Relaxed structures from a DFT study of gaseous ScOCl; name: chlorooxoscandium

They can include metastable forms and fragments. An ion may have rearranged or come apart. Learned potentials proposed many of the starting structures.

The neutral form of ScOCl (1 Cl, 1 O and 1 Sc atoms, singlet), relaxed in ωB97X-D3(BJ):
3
pbc="F F F"
Sc 0.061 0.527 0.306
O -1.495 0.249 0.809
Cl 1.434 -0.776 -1.114

The cation of ScOCl (1 Cl, 1 O and 1 Sc atoms, charge +1, doublet), relaxed in ωB97X-D3(BJ):
3
pbc="F F F"
Sc 0.15 0.702 0.317
O -1.479 -0.09 0.648
Cl 1.329 -0.612 -0.965

The anion of ScOCl (1 Cl, 1 O and 1 Sc atoms, charge -1, doublet), relaxed in ωB97X-D3(BJ):
3
pbc="F F F"
Sc 0.059 0.629 0.34
O -1.496 0.127 0.787
Cl 1.437 -0.757 -1.127
